Relaxed point defects in LaAlCaSi (Amm2)

Each is one defect in a periodic cell, named by the atoms that it adds and removes. Nearby atoms may have rearranged, and its site needn't be the most stable one. Unless it was free, the lattice is the bulk crystal's, which may come from another functional.

One Ca vacancy (Al12Ca11La12Si12), relaxed in PBEsol:
47
Lattice="0 0 11.279 -8.1522 -6.7499 5.6395 16.3044 0 -22.5579" pbc="T T T"
Si 10.162 -4.529 -16.244
La 12.239 -2.323 -15.411
La 8.087 -6.694 -15.288
Ca 10.152 -4.453 -12.905
Al 8.066 -6.701 -12.078
Al 12.217 -2.262 -12.032
Al 8.134 -2.187 -12.043
Si 6.099 -6.738 -10.467
Si 10.177 -2.25 -10.484
La 8.145 -4.5 -9.711
Ca 2.062 -6.733 -7.263
Ca 6.109 -2.213 -7.268
Ca 6.08 -6.747 -7.249
Ca 10.154 -2.249 -7.217
Al 8.116 -4.533 -6.441
Al 4.067 -4.448 -6.408
Al 12.228 -0.018 -6.397
Si 6.078 -4.469 -4.872
Si 2.07 -4.445 -4.837
La 4.064 -6.736 -4.059
La 8.146 -2.271 -4.091
La 4.019 -2.117 -4.057
La 0.004 -6.696 -4.047
Ca 2.049 -4.472 -1.586
Ca 6.033 -4.394 -1.603
Al 1.839 -0.034 -1.075
Al 3.978 -2.069 -0.792
Al -0.002 -6.717 -0.731
Al 0.043 -2.173 -0.733
Si -2.045 -6.683 0.81
Si 2.041 -6.741 0.803
Si 6.094 -2.15 0.774
Si 2.024 -2.145 0.871
La 4.073 -4.421 1.529
La 0.018 -4.438 1.58
Ca 2.063 -2.163 4.031
Ca -2.02 -6.626 4.075
Ca -2.036 -2.29 4.079
Al 0.067 -4.434 4.9
Si -1.944 -4.418 6.419
La -4.063 -6.569 7.119
La 0.085 -2.131 7.263
Ca -1.977 -4.411 9.663
Al -4.02 -6.645 10.445
Si -6.124 -6.663 11.88
Si -2.055 -2.233 12.083
La -4.143 -4.521 12.878

One La vacancy (Al12Ca12La11Si12), relaxed in PBEsol:
47
Lattice="0 0 11.279 -8.1522 -6.7499 5.6395 16.3044 0 -22.5579" pbc="T T T"
Si 10.249 -4.388 -16.146
Si 14.255 0 -16.066
La 12.23 -2.241 -15.315
Ca 10.14 -4.546 -12.913
Ca 10.179 0 -12.851
Ca 14.24 0 -12.835
Al 8.152 -2.267 -12.009
Al 12.193 -2.271 -12.032
Si 10.188 -2.242 -10.463
La 8.152 0 -9.674
La 12.277 0 -9.696
La 8.152 -4.5 -9.641
Ca 6.108 -2.262 -7.227
Ca 10.196 -2.262 -7.227
Al 4.041 -4.479 -6.392
Al 8.152 0 -6.394
Al 12.243 0 -6.379
Al 8.152 -4.617 -6.251
Si 6.055 -4.388 -4.867
Si 6.109 0 -4.856
Si 10.195 0 -4.856
Si 2.036 -4.507 -4.824
La 8.152 -2.246 -4.059
La 4.074 -2.241 -4.036
Ca 2.044 -4.488 -1.588
Ca 6.165 -4.546 -1.634
Ca 2.064 0 -1.556
Ca 6.125 0 -1.572
Al 4.111 -2.271 -0.753
Al 0 -2.133 -0.611
Si 2.097 -2.362 0.773
Si 6.116 -2.242 0.816
La 0 -4.504 1.58
La 4.078 -4.509 1.604
La 4.028 0 1.583
Ca -1.987 -2.204 4.005
Ca 1.987 -2.204 4.005
Al -4.041 -4.479 4.886
Al 0 -4.483 4.909
Al 4.061 0 4.9
Al 0 0 5.018
Si -2.036 -4.507 6.455
Si 2.05 0 6.492
La 0 -2.249 7.277
Ca -2.044 -4.488 9.691
Si -2.097 -2.362 12.052
La -4.078 -4.509 12.883

One Al vacancy (Al11Ca12La12Si12), relaxed in PBEsol:
47
Lattice="0 0 11.279 -8.1522 -6.7499 5.6395 16.3044 0 -22.5579" pbc="T T T"
Si 10.192 -4.53 -16.107
Si 14.19 0 -16.144
La 12.21 -2.242 -15.304
Ca 14.229 0 -12.868
Ca 10.216 -4.571 -12.824
Ca 10.162 0 -12.842
Al 8.152 -2.325 -12.022
Al 12.212 -2.262 -12.004
Si 10.183 -2.286 -10.46
La 8.152 -4.624 -9.759
La 8.152 0 -9.717
La 12.196 0 -9.68
Ca 6.142 -2.279 -7.235
Ca 10.162 -2.279 -7.235
Al 4.06 -4.488 -6.364
Al 8.152 -4.542 -6.392
Al 8.152 0 -6.384
Al 12.158 0 -6.368
Si 2.031 -4.464 -4.821
Si 6.112 -4.53 -4.828
Si 6.151 0 -4.824
Si 10.153 0 -4.824
La 8.152 -2.285 -4.036
La 4.094 -2.242 -4.025
Ca 2.01 -4.471 -1.596
Ca 2.075 0 -1.589
Ca 6.142 0 -1.563
Ca 6.088 -4.571 -1.545
Al 0 -2.208 -0.752
Al 4.092 -2.262 -0.725
Si 6.121 -2.286 0.819
Si 2.04 -2.22 0.811
La 0 -4.465 1.603
La 4.058 -4.508 1.615
La 0 0 1.568
La 4.108 0 1.599
Ca -2.064 -2.179 4.095
Ca 2.064 -2.179 4.095
Al -4.06 -4.488 4.915
Al 0 -4.425 4.897
Al 4.147 0 4.911
Si 2.115 0 6.414
Si -2.031 -4.464 6.458
La 0 -2.126 7.159
Ca -2.01 -4.471 9.683
Si -2.04 -2.22 12.09
La -4.058 -4.508 12.894

One Si vacancy (Al12Ca12La12Si11), relaxed in PBEsol:
47
Lattice="0 0 11.279 -8.1522 -6.7499 5.6395 16.3044 0 -22.5579" pbc="T T T"
La 16.291 0 -20.943
Si 10.19 -4.502 -16.105
Si 14.286 0 -16.101
La 12.23 -2.243 -15.327
Ca 10.19 -4.478 -12.912
Ca 10.19 0 -12.87
Ca 14.279 0 -12.868
Al 8.155 -2.233 -12.028
Al 12.226 -2.233 -12.028
Si 10.19 -2.259 -10.472
La 8.116 -4.452 -9.682
La 8.147 0 -9.666
La 12.234 0 -9.666
Ca 6.1 -2.251 -7.221
Ca 10.19 -2.249 -7.225
Al 4.074 -4.517 -6.388
Al 8.157 -4.498 -6.386
Al 8.137 0 -6.375
Al 12.243 0 -6.375
Si 2.038 -4.491 -4.832
Si 6.115 -4.498 -4.834
Si 6.095 0 -4.822
Si 10.19 0 -4.834
La 4.112 -2.298 -4.043
La 8.15 -2.243 -4.048
Ca 2.038 -4.501 -1.586
Ca 6.128 -4.499 -1.582
Ca 6.101 0 -1.589
Ca 2.038 0 -1.494
Al 0.005 -2.252 -0.746
Al 4.071 -2.252 -0.746
Si 6.113 -2.252 0.805
Si 2.038 -2.248 0.813
La -0.002 -4.507 1.592
La 4.078 -4.507 1.592
La 4.089 0 1.615
Ca 2.038 -2.272 4.006
Ca -2.024 -2.251 4.058
Al -4.081 -4.498 4.893
Al 0.002 -4.517 4.891
Al 0.028 0 4.922
Al 4.048 0 4.922
Si -2.039 -4.498 6.445
La -0.036 -2.298 7.236
Ca -2.052 -4.499 9.697
Si -2.037 -2.252 12.084
La -4.04 -4.452 12.876
